Relaxed structures from a DFT study of O at the coincidence interface of Cu(111) with bcc Ta(110)

They can include metastable forms and reference structures, such as a clean host or a free molecule. Learned potentials proposed many of the starting structures, and made any amorphous part.

A periodic cell (Cu97OTa40), relaxed in r2SCAN with the first 24 atoms held:
138
Lattice="7.5846 4.379 0 -2.5282 8.7579 0 0.9129 1.7468 23.9855" pbc="T T T"
Ta 0.338 3.872 20.048
Ta 3.619 4.77 20.002
Ta 6.896 5.652 20.015
Ta 4.634 7.392 20.05
Ta -0.975 8.268 20.037
Ta 0.043 10.903 19.997
Ta 3.338 11.817 20.033
Ta 1.357 6.507 20.109
Ta 2.33 9.189 20.098
Ta 5.619 10.016 20.083
Cu 1.108 2.26 22.237
Cu 2.27 4.449 22.222
Cu 5.094 4.63 22.236
Cu 1.385 11.192 22.22
Cu 3.554 6.615 22.31
Cu 6.22 6.824 22.319
Cu 0.084 9.008 22.298
Cu 5.026 13.202 22.303
Cu 4.904 8.844 22.408
Cu 3.815 10.988 22.425
Cu 6.289 11.154 22.401
Cu 7.389 9.021 22.455
Cu 1.112 6.769 22.619
Cu 2.482 8.844 22.604
Cu 2.823 2.089 0.342
Cu 0.267 2.044 0.416
Cu 4.079 4.247 0.404
Cu 6.603 4.236 0.394
Cu -0.957 8.672 0.379
Cu 2.82 10.815 0.421
Cu 1.539 4.212 0.502
Cu 5.327 6.42 0.505
Cu 4.091 8.603 0.513
Cu 1.548 8.652 0.509
Cu 5.366 10.839 0.457
Cu -1.011 4.241 0.593
Cu 2.821 6.386 0.555
Cu 0.263 6.463 0.604
Cu 1.583 1.345 2.475
Cu 2.845 3.518 2.504
Cu 5.368 3.52 2.491
Cu 6.632 5.701 2.506
Cu 1.562 10.102 2.522
Cu 4.08 10.085 2.531
Cu 5.363 12.287 2.493
Cu 0.301 3.504 2.558
Cu -0.996 5.705 2.602
Cu 1.547 5.694 2.589
Cu 4.092 5.689 2.556
Cu 0.279 7.92 2.575
Cu 2.805 7.891 2.569
Cu 5.33 7.879 2.589
Cu 0.326 0.6 4.553
Cu 1.594 2.79 4.579
Cu 4.114 2.792 4.583
Cu 0.291 4.971 4.631
Cu 2.834 4.976 4.605
Cu 5.376 4.977 4.571
Cu -0.979 7.164 4.631
Cu 1.545 7.167 4.637
Cu 4.074 7.159 4.622
Cu 6.627 7.163 4.593
Cu 2.821 9.345 4.626
Cu 5.335 9.341 4.646
Cu 0.307 9.364 4.617
Cu 4.102 11.534 4.579
Cu 0.334 2.063 6.603
Cu 6.646 4.23 6.601
Cu 4.116 4.253 6.632
Cu 5.369 6.448 6.626
Cu 2.862 2.059 6.672
Cu 1.586 4.253 6.652
Cu 0.291 6.436 6.702
Cu 2.818 6.443 6.682
Cu -0.965 8.615 6.68
Cu 1.566 8.617 6.729
Cu 4.081 8.598 6.733
Cu 6.627 8.623 6.685
Cu 2.843 10.788 6.67
Cu 5.347 10.786 6.709
Cu 6.675 5.698 8.589
Cu 0.346 3.523 8.688
Cu 2.877 3.54 8.714
Cu 1.558 5.713 8.739
Cu 4.136 5.743 8.662
Cu -0.958 10.097 8.691
Cu 2.84 12.232 8.656
Cu 5.32 12.233 8.749
Cu -0.941 5.713 8.789
Cu 0.292 7.91 8.787
Cu 5.401 7.905 8.768
Cu 4.077 10.027 8.821
Cu 1.588 10.098 8.807
Cu 2.83 7.862 8.874
Cu 5.469 4.955 10.541
Cu 1.629 2.808 10.738
Cu 2.895 5.173 10.672
Cu 6.745 7.052 10.714
Cu 0.221 9.472 10.773
Cu 5.322 13.66 10.794
Cu 0.357 4.855 10.876
Cu 1.427 7.089 10.943
Cu -1.026 7.225 10.867
Cu 5.463 9.41 10.896
Cu 3.894 11.412 10.875
Cu 4.296 7.239 10.971
Cu 2.655 9.235 10.997
O 3.813 4.02 12.04
Ta 1.769 11.095 13.031
Ta 0.945 1.714 13.102
Ta 2.025 4.306 13.118
Ta 5.158 5.191 13.124
Ta 6.271 7.861 13.116
Ta 0.606 8.603 13.139
Ta 4.975 12.21 13.138
Ta -0.322 6.061 13.155
Ta 2.911 7.017 13.192
Ta 4.085 9.551 13.173
Ta 0.326 3.89 15.427
Ta 3.599 4.755 15.447
Ta 6.885 5.649 15.395
Ta 4.613 7.387 15.443
Ta -0.978 8.258 15.446
Ta 2.341 9.142 15.441
Ta 0.073 10.878 15.377
Ta 3.336 11.767 15.398
Ta 1.322 6.514 15.47
Ta 5.628 10.016 15.478
Ta 0.952 1.704 17.715
Ta 1.962 4.334 17.735
Ta 5.242 5.21 17.723
Ta 1.704 11.329 17.719
Ta 4.992 12.216 17.747
Ta -0.312 6.075 17.791
Ta 2.961 6.98 17.784
Ta 6.257 7.83 17.757
Ta 0.684 8.708 17.771
Ta 3.985 9.599 17.79

A slab (Cu98OTa40), relaxed in r2SCAN with the first 24 atoms held:
139
Lattice="7.5846 4.379 0 -2.5282 8.7579 0 0 0 34.55" pbc="T T F"
Ta 2.571 2.145 13.294
Ta 0.338 3.872 13.345
Ta 3.619 4.77 13.299
Ta 6.896 5.652 13.312
Ta 4.634 7.392 13.348
Ta -0.975 8.268 13.334
Ta 3.338 11.817 13.331
Ta 1.357 6.507 13.406
Ta 2.33 9.189 13.396
Ta 5.619 10.016 13.38
Cu 1.108 2.26 15.534
Cu 3.913 2.434 15.518
Cu 2.27 4.449 15.52
Cu 5.094 4.63 15.534
Cu 7.554 4.444 15.601
Cu 3.554 6.615 15.607
Cu 6.22 6.824 15.617
Cu 0.084 9.008 15.596
Cu -1.296 6.775 15.698
Cu 4.904 8.844 15.705
Cu 3.815 10.988 15.722
Cu -0.196 4.642 15.753
Cu 1.112 6.769 15.916
Cu 2.482 8.844 15.901
O 3.549 11.086 5.373
Ta 4.341 2.531 6.421
Ta 4.057 9.377 6.433
Ta 4.934 12.154 6.442
Ta 0.975 1.709 6.478
Ta 1.947 4.311 6.485
Ta 5.208 5.265 6.522
Ta -0.33 6.064 6.533
Ta 2.909 6.868 6.478
Ta 6.357 7.773 6.465
Ta 0.696 8.698 6.536
Ta 2.605 2.131 8.698
Ta 0.322 3.885 8.732
Ta 3.602 4.758 8.706
Ta 6.897 5.635 8.703
Ta 1.316 6.513 8.748
Ta 4.616 7.387 8.706
Ta -0.948 8.262 8.725
Ta 2.356 9.134 8.717
Ta 5.624 10.006 8.724
Ta 3.359 11.759 8.732
Ta 0.958 1.7 11.024
Ta 4.234 2.578 11.03
Ta 1.964 4.336 11.034
Ta 5.239 5.219 11.039
Ta 5.001 12.216 11.047
Ta -0.315 6.073 11.092
Ta 2.957 6.973 11.079
Ta 6.259 7.835 11.065
Ta 0.705 8.706 11.07
Ta 3.983 9.591 11.072
Cu 3.726 3.844 17.624
Cu -0.077 1.615 17.683
Cu 2.477 1.67 17.66
Cu 1.169 3.799 17.704
Cu 6.255 3.813 17.702
Cu 4.982 6.001 17.691
Cu -1.31 8.219 17.736
Cu 2.443 5.965 17.79
Cu 3.728 8.14 17.841
Cu 6.231 8.173 17.793
Cu 2.457 10.407 17.786
Cu 5 10.359 17.796
Cu -0.106 5.996 17.875
Cu 1.171 8.217 17.881
Cu 1.206 0.915 19.778
Cu -0.061 3.08 19.809
Cu 2.473 3.103 19.763
Cu 4.987 3.108 19.794
Cu 3.734 5.273 19.797
Cu 6.261 5.281 19.782
Cu 1.183 9.68 19.844
Cu 3.709 9.65 19.847
Cu 4.983 11.851 19.806
Cu -1.354 5.257 19.877
Cu 1.191 5.26 19.851
Cu 2.446 7.449 19.873
Cu 4.988 7.444 19.851
Cu -0.093 7.468 19.877
Cu 1.206 2.37 21.862
Cu 3.724 2.378 21.875
Cu -0.074 4.544 21.907
Cu 2.465 4.552 21.879
Cu 4.995 4.561 21.869
Cu 7.521 4.559 21.863
Cu -1.351 6.739 21.908
Cu 1.181 6.734 21.918
Cu 3.719 6.734 21.903
Cu 6.258 6.739 21.886
Cu -0.078 8.94 21.896
Cu 2.446 8.931 21.907
Cu 4.971 8.922 21.913
Cu 3.717 11.126 21.881
Cu -0.063 1.631 23.941
Cu 2.46 1.635 23.947
Cu 3.727 3.823 23.946
Cu 6.253 3.823 23.941
Cu 1.197 3.817 23.95
Cu -0.08 6.004 23.969
Cu 2.454 6.003 23.962
Cu 4.989 6.007 23.953
Cu -1.339 8.2 23.955
Cu 1.185 8.197 23.966
Cu 3.712 8.193 23.967
Cu 6.245 8.194 23.963
Cu 2.454 10.391 23.953
Cu 4.976 10.385 23.963
Cu 1.193 0.905 26.009
Cu -0.072 3.092 26.01
Cu 2.458 3.095 26.009
Cu 4.986 3.095 26.008
Cu -1.343 5.279 26.022
Cu 1.188 5.28 26.018
Cu 3.72 5.282 26.014
Cu 6.251 5.283 26.006
Cu -0.078 7.47 26.021
Cu 2.45 7.469 26.022
Cu 4.98 7.47 26.019
Cu 1.189 9.662 26.015
Cu 3.714 9.659 26.019
Cu 4.981 11.851 26.013
Cu 1.192 2.367 28.05
Cu 3.719 2.367 28.053
Cu -0.076 4.554 28.058
Cu 2.454 4.555 28.055
Cu 4.984 4.556 28.051
Cu 7.511 4.556 28.051
Cu -1.341 6.744 28.061
Cu 1.187 6.743 28.063
Cu 3.716 6.744 28.06
Cu 6.247 6.745 28.053
Cu -0.075 8.935 28.058
Cu 2.451 8.934 28.061
Cu 4.979 8.933 28.062
Cu 3.717 11.124 28.056

A slab (Cu98OTa40), relaxed in r2SCAN with the first 24 atoms held:
139
Lattice="7.5846 4.379 0 -2.5282 8.7579 0 0 0 34.55" pbc="T T F"
Ta 2.571 2.145 13.294
Ta 0.338 3.872 13.345
Ta 3.619 4.77 13.299
Ta 6.896 5.652 13.312
Ta 4.634 7.392 13.348
Ta -0.975 8.268 13.334
Ta 3.338 11.817 13.331
Ta 1.357 6.507 13.406
Ta 2.33 9.189 13.396
Ta 5.619 10.016 13.38
Cu 1.108 2.26 15.534
Cu 3.913 2.434 15.518
Cu 2.27 4.449 15.52
Cu 5.094 4.63 15.534
Cu 7.554 4.444 15.601
Cu 3.554 6.615 15.607
Cu 6.22 6.824 15.617
Cu 0.084 9.008 15.596
Cu -1.296 6.775 15.698
Cu 4.904 8.844 15.705
Cu 3.815 10.988 15.722
Cu -0.196 4.642 15.753
Cu 1.112 6.769 15.916
Cu 2.482 8.844 15.901
Ta 0.951 1.712 6.494
Ta 4.236 2.576 6.497
Ta 1.96 4.342 6.498
Ta 5.245 5.206 6.495
Ta -0.319 6.086 6.51
Ta 2.973 6.966 6.509
Ta 6.254 7.838 6.503
Ta 0.695 8.71 6.508
Ta 3.989 9.589 6.51
Ta 5 12.217 6.502
Ta 2.593 2.144 8.711
Ta 0.313 3.901 8.725
Ta 3.602 4.774 8.712
Ta 6.891 5.65 8.712
Ta 1.326 6.526 8.744
Ta 4.612 7.402 8.734
Ta -0.944 8.273 8.732
Ta 2.343 9.15 8.742
Ta 5.627 10.027 8.744
Ta 3.355 11.776 8.721
Ta 0.956 1.706 11.03
Ta 4.231 2.579 11.037
Ta 1.962 4.342 11.04
Ta 5.241 5.213 11.033
Ta -0.311 6.076 11.094
Ta 2.967 6.973 11.077
Ta 6.252 7.836 11.064
Ta 0.702 8.705 11.075
Ta 3.982 9.598 11.087
Ta 5.002 12.218 11.054
Cu 3.727 3.845 17.625
Cu -0.076 1.616 17.684
Cu 2.478 1.671 17.658
Cu 1.169 3.8 17.703
Cu 6.256 3.814 17.701
Cu 4.983 6.001 17.69
Cu -1.31 8.22 17.735
Cu 2.443 5.967 17.791
Cu 3.729 8.14 17.838
Cu 6.232 8.174 17.794
Cu 2.457 10.408 17.786
Cu 5 10.36 17.798
Cu -0.107 5.997 17.877
Cu 1.171 8.218 17.882
Cu 1.208 0.917 19.777
Cu -0.059 3.081 19.81
Cu 2.472 3.104 19.763
Cu 4.987 3.11 19.793
Cu 3.734 5.275 19.797
Cu 6.262 5.282 19.782
Cu 4.988 7.445 19.85
Cu 3.709 9.65 19.845
Cu 1.184 9.682 19.844
Cu 4.985 11.854 19.805
Cu -1.354 5.257 19.878
Cu 1.19 5.261 19.851
Cu -0.092 7.47 19.879
Cu 2.447 7.452 19.874
Cu 1.206 2.369 21.864
Cu 3.725 2.381 21.874
Cu -0.076 4.542 21.911
Cu 2.465 4.554 21.879
Cu 4.994 4.562 21.867
Cu 7.526 4.56 21.862
Cu -1.349 6.736 21.908
Cu 1.183 6.733 21.917
Cu 3.718 6.733 21.904
Cu 6.256 6.739 21.883
Cu -0.075 8.942 21.898
Cu 2.446 8.933 21.91
Cu 4.969 8.92 21.911
Cu 3.721 11.127 21.875
Cu -0.066 1.635 23.935
Cu 3.724 3.828 23.948
Cu 6.253 3.827 23.929
Cu 2.454 10.396 23.949
Cu 2.463 1.644 23.952
Cu 1.199 3.822 23.951
Cu -0.076 6.006 23.969
Cu 2.455 6.004 23.969
Cu 4.984 6.01 23.955
Cu -1.331 8.196 23.954
Cu 1.187 8.195 23.966
Cu 3.709 8.191 23.97
Cu 6.237 8.192 23.968
Cu 4.976 10.383 23.958
Cu 1.189 0.902 25.984
Cu -0.065 3.098 25.995
Cu 2.459 3.113 26.033
Cu 4.983 3.096 25.995
Cu -1.336 5.287 26.006
Cu 1.197 5.285 26.036
Cu 3.717 5.286 26.033
Cu 6.249 5.288 25.994
Cu -0.062 7.464 26.045
Cu 2.451 7.463 26.041
Cu 4.963 7.464 26.046
Cu 1.188 9.655 25.999
Cu 3.715 9.658 26.006
Cu 4.976 11.855 25.991
Cu 1.185 2.344 28.032
Cu 3.723 2.349 28.037
Cu -0.107 4.537 28.031
Cu 5.025 4.532 28.023
Cu 7.513 4.558 28.039
Cu 6.268 6.744 28.037
Cu -1.365 6.754 28.041
Cu -0.092 8.947 28.038
Cu 2.454 8.977 28.034
Cu 4.989 8.954 28.047
Cu 3.723 11.126 28.046
Cu 2.459 4.471 28.148
Cu 1.117 6.786 28.154
Cu 3.788 6.782 28.153
O 2.45 6.011 29.21

A slab (Cu98OTa40), relaxed in r2SCAN with the first 24 atoms held:
139
Lattice="7.5846 4.379 0 -2.5282 8.7579 0 0 0 34.55" pbc="T T F"
Ta 2.571 2.145 13.294
Ta 0.338 3.872 13.345
Ta 3.619 4.77 13.299
Ta 6.896 5.652 13.312
Ta 4.634 7.392 13.348
Ta -0.975 8.268 13.334
Ta 3.338 11.817 13.331
Ta 1.357 6.507 13.406
Ta 2.33 9.189 13.396
Ta 5.619 10.016 13.38
Cu 1.108 2.26 15.534
Cu 3.913 2.434 15.518
Cu 2.27 4.449 15.52
Cu 5.094 4.63 15.534
Cu 7.554 4.444 15.601
Cu 3.554 6.615 15.607
Cu 6.22 6.824 15.617
Cu 0.084 9.008 15.596
Cu -1.296 6.775 15.698
Cu 4.904 8.844 15.705
Cu 3.815 10.988 15.722
Cu -0.196 4.642 15.753
Cu 1.112 6.769 15.916
Cu 2.482 8.844 15.901
Ta 0.951 1.712 6.494
Ta 4.236 2.576 6.498
Ta 1.96 4.341 6.498
Ta 5.245 5.206 6.496
Ta -0.319 6.086 6.51
Ta 2.973 6.966 6.509
Ta 6.254 7.838 6.503
Ta 0.695 8.709 6.508
Ta 3.989 9.589 6.51
Ta 5 12.217 6.502
Ta 2.593 2.144 8.711
Ta 0.313 3.901 8.725
Ta 3.602 4.774 8.712
Ta 6.891 5.649 8.712
Ta 1.327 6.525 8.744
Ta 4.612 7.402 8.734
Ta -0.944 8.272 8.732
Ta 2.343 9.149 8.742
Ta 5.627 10.026 8.744
Ta 3.355 11.776 8.722
Ta 0.956 1.706 11.03
Ta 4.231 2.578 11.037
Ta 1.962 4.342 11.039
Ta 5.24 5.212 11.033
Ta -0.311 6.076 11.094
Ta 2.968 6.973 11.077
Ta 6.253 7.835 11.064
Ta 0.702 8.704 11.076
Ta 3.982 9.598 11.087
Ta 5.002 12.217 11.055
Cu 3.727 3.844 17.626
Cu -0.077 1.615 17.684
Cu 2.477 1.67 17.658
Cu 1.169 3.799 17.704
Cu 6.256 3.813 17.702
Cu 4.983 6.001 17.692
Cu -1.31 8.219 17.735
Cu 2.444 5.965 17.788
Cu 3.729 8.139 17.84
Cu 6.231 8.174 17.792
Cu 2.457 10.406 17.787
Cu 5 10.358 17.798
Cu -0.106 5.996 17.875
Cu 1.171 8.217 17.882
Cu 1.206 0.916 19.778
Cu -0.061 3.083 19.809
Cu 2.473 3.103 19.763
Cu 4.988 3.108 19.792
Cu 3.735 5.275 19.798
Cu 6.263 5.28 19.783
Cu 4.99 7.446 19.848
Cu 3.708 9.649 19.847
Cu 1.182 9.681 19.845
Cu 4.984 11.851 19.807
Cu -1.353 5.258 19.878
Cu 1.191 5.262 19.85
Cu 2.446 7.45 19.873
Cu -0.094 7.469 19.879
Cu 1.206 2.371 21.86
Cu 3.726 2.378 21.874
Cu -0.072 4.547 21.909
Cu 2.466 4.553 21.875
Cu 4.997 4.558 21.866
Cu 7.524 4.557 21.865
Cu -1.351 6.739 21.914
Cu 1.18 6.736 21.92
Cu 3.722 6.734 21.901
Cu 6.26 6.739 21.884
Cu -0.078 8.938 21.899
Cu 2.443 8.929 21.91
Cu 4.971 8.92 21.91
Cu 3.717 11.123 21.878
Cu -0.057 1.634 23.94
Cu 2.461 1.635 23.943
Cu 1.2 3.823 23.95
Cu 3.725 3.825 23.94
Cu 6.258 3.819 23.936
Cu 4.991 6.006 23.947
Cu -0.08 6.006 23.982
Cu 2.454 6.007 23.956
Cu -1.337 8.2 23.967
Cu 1.183 8.198 23.979
Cu 3.71 8.192 23.965
Cu 6.244 8.2 23.958
Cu 2.45 10.391 23.953
Cu 4.974 10.385 23.962
Cu 1.208 0.902 26.022
Cu -0.072 3.1 25.993
Cu 2.459 3.095 25.992
Cu 4.987 3.1 25.989
Cu -1.347 5.295 26.035
Cu 1.194 5.294 26.034
Cu 3.725 5.28 25.999
Cu 6.26 5.283 25.991
Cu -0.075 7.471 26.046
Cu 2.443 7.457 26.039
Cu 4.982 7.468 25.998
Cu 1.177 9.66 26.032
Cu 3.705 9.657 26.006
Cu 4.993 11.842 26.026
Cu 1.196 2.386 28.03
Cu 3.723 2.389 28.033
Cu -0.075 4.511 28.038
Cu 2.477 4.553 28.036
Cu 4.992 4.552 28.038
Cu 7.478 4.579 28.031
Cu 3.741 6.732 28.041
Cu 6.246 6.744 28.04
Cu 2.481 8.949 28.046
Cu 4.968 8.916 28.039
Cu 3.702 11.118 28.035
Cu -1.399 6.706 28.163
Cu 1.251 6.705 28.172
Cu -0.077 9.01 28.164
O -0.077 7.479 29.246
